Relaxed surfaces of LiAlZn2Mg4Te8 (I-4m2)

Miller indices refer to the conventional cell with roughly a = 8.9 Å, c = 12.6 Å. A slab's termination, or an adsorbate's site, needn't be the most stable one. Unless it was free, the lattice is the bulk crystal's, which may come from another functional.

A (112) slab (3 Al, 3 Li, 12 Mg, 24 Te and 6 Zn atoms), relaxed in r2SCAN:
48
Lattice="8.9413 0 0 0 12.629 0 0 0 27.8813" pbc="T T F"
Te 4.39 7.731 6.961
Te 0.086 7.662 7.308
Zn 2.321 8.919 7.859
Mg 6.636 8.923 7.88
Te 2.158 11.128 9.228
Te 6.81 4.717 9.4
Te 2.153 4.769 9.45
Mg 4.473 6.335 9.417
Li 0.03 0.129 9.498
Al 0.006 6.252 9.54
Te 6.857 11.123 9.463
Mg 4.485 12.242 10
Te 8.887 1.692 11.628
Te 4.535 8.052 11.635
Mg 2.254 9.578 11.589
Zn 6.658 9.551 11.626
Zn 6.934 3.44 11.704
Te 8.872 7.981 11.661
Te 4.556 1.686 11.81
Mg 2.158 3.317 11.801
Te 6.615 4.868 13.838
Al 4.482 0.119 13.941
Mg 0.011 0.245 13.941
Mg 0.011 6.282 13.941
Li 4.482 6.556 13.941
Te 6.648 11.158 13.897
Te 2.349 4.868 14.043
Te 2.316 11.158 13.985
Te 4.408 1.686 16.072
Mg 6.806 3.317 16.08
Zn 2.03 3.44 16.177
Te 0.091 7.981 16.221
Te 4.429 8.052 16.247
Te 0.077 1.692 16.254
Zn 2.306 9.551 16.256
Mg 6.71 9.578 16.293
Mg 4.479 12.242 17.882
Al 0.017 6.252 18.341
Li 8.934 0.129 18.383
Te 6.811 4.769 18.432
Te 2.107 11.123 18.419
Te 2.154 4.717 18.481
Mg 4.49 6.335 18.465
Te 6.806 11.128 18.654
Mg 2.327 8.923 20.001
Zn 6.643 8.919 20.022
Te 8.878 7.662 20.573
Te 4.574 7.731 20.92

A (100) slab (3 Al, 3 Li, 12 Mg, 24 Te and 6 Zn atoms), relaxed in r2SCAN:
48
Lattice="8.9301 0 0 0 12.6609 0 0 0 27.7413" pbc="T T F"
Te 0 1.205 6.883
Te 4.465 1.413 7.291
Mg 2.064 2.595 7.861
Mg 6.866 2.595 7.861
Zn 0 0.003 9.284
Te 2.24 4.945 9.278
Te 6.69 4.945 9.278
Te 2.262 11.136 9.289
Te 6.668 11.136 9.289
Li 4.465 6.452 9.49
Al 4.465 12.588 9.461
Zn 0 5.938 9.987
Te 0 1.645 11.431
Mg 2.208 3.26 11.56
Mg 6.722 3.26 11.56
Te 4.465 7.964 11.647
Te 4.465 1.566 11.655
Te 0 7.938 11.702
Mg 2.337 9.72 11.665
Mg 6.594 9.72 11.665
Li 0 0.308 13.871
Te 2.23 4.947 13.871
Te 6.7 4.947 13.871
Al 0 6.423 13.871
Zn 4.465 6.647 13.871
Te 2.185 11.33 13.871
Te 6.745 11.33 13.871
Zn 4.465 12.594 13.871
Te 0 7.938 16.039
Te 4.465 1.566 16.086
Te 4.465 7.964 16.094
Mg 2.337 9.72 16.076
Mg 6.594 9.72 16.076
Mg 2.208 3.26 16.182
Mg 6.722 3.26 16.182
Te 0 1.645 16.311
Zn 0 5.938 17.754
Li 4.465 6.452 18.251
Al 4.465 12.588 18.28
Zn 0 0.003 18.458
Te 2.24 4.945 18.463
Te 6.69 4.945 18.463
Te 2.262 11.136 18.452
Te 6.668 11.136 18.452
Mg 2.064 2.595 19.88
Mg 6.866 2.595 19.88
Te 4.465 1.413 20.451
Te 0 1.205 20.858

A (213) slab (4 Al, 4 Li, 16 Mg, 32 Te and 8 Zn atoms), relaxed in r2SCAN with the first 32 atoms held:
64
Lattice="8.9413 0 0 4.4594 19.4639 0 0 0 27.7296" pbc="T T F"
Te 2.163 4.627 11.52
Te 4.396 14.355 11.515
Te 6.778 4.596 11.653
Te 8.997 14.315 11.656
Zn 11.033 15.909 11.815
Al 8.941 6.146 11.949
Mg 6.784 15.897 11.867
Mg 4.471 6.26 11.976
Te 8.885 1.031 12.962
Te 11.102 10.778 12.979
Te 4.545 1.004 13.106
Te 6.781 10.75 13.098
Mg 4.471 12.177 13.372
Li 8.941 12.291 13.399
Mg 2.158 2.54 13.48
Zn 6.849 2.528 13.533
Te 8.878 7.183 14.416
Te 11.105 16.919 14.421
Te 4.538 7.143 14.557
Te 6.778 16.887 14.554
Zn 6.574 8.737 14.715
Mg 2.324 8.724 14.768
Al 8.941 18.437 14.849
Mg 4.471 18.552 14.876
Te 6.642 3.606 15.879
Te 8.885 13.323 15.862
Te 2.321 3.577 15.999
Te 4.545 13.296 16.006
Mg 8.953 5.004 16.273
Li 4.482 5.119 16.3
Zn 6.849 14.819 16.433
Mg 11.099 14.832 16.381
Te 8.831 15.139 6.999
Te 4.528 14.962 7.248
Zn 6.729 16.05 8.081
Mg 11.108 16.046 8.097
Te 11.239 11.595 8.727
Te 6.607 11.669 8.745
Mg 8.934 13.143 9.029
Al 4.435 13.018 9.083
Te 4.372 8.064 9.947
Te 6.584 17.943 9.938
Te 11.312 17.928 10.107
Te 9.005 8.07 10.225
Li 0.024 0.077 10.431
Mg 6.599 9.526 10.579
Zn 2.345 9.56 10.597
Mg 8.928 18.906 10.746
Zn 2.131 1.333 17.098
Mg 6.788 1.297 17.117
Te 6.628 9.583 17.348
Te 2.34 9.602 17.424
Te 8.853 19.369 17.376
Al 4.49 11.058 17.596
Te 4.55 19.37 17.632
Mg 8.959 11.117 17.657
Mg 8.928 16.813 18.569
Te 6.563 15.742 18.948
Te 11.26 15.693 19.098
Li 4.44 17.208 19.185
Mg 6.777 13.147 19.803
Zn 11.135 13.176 19.891
Te 4.402 11.863 20.158
Te 9.043 11.863 20.434
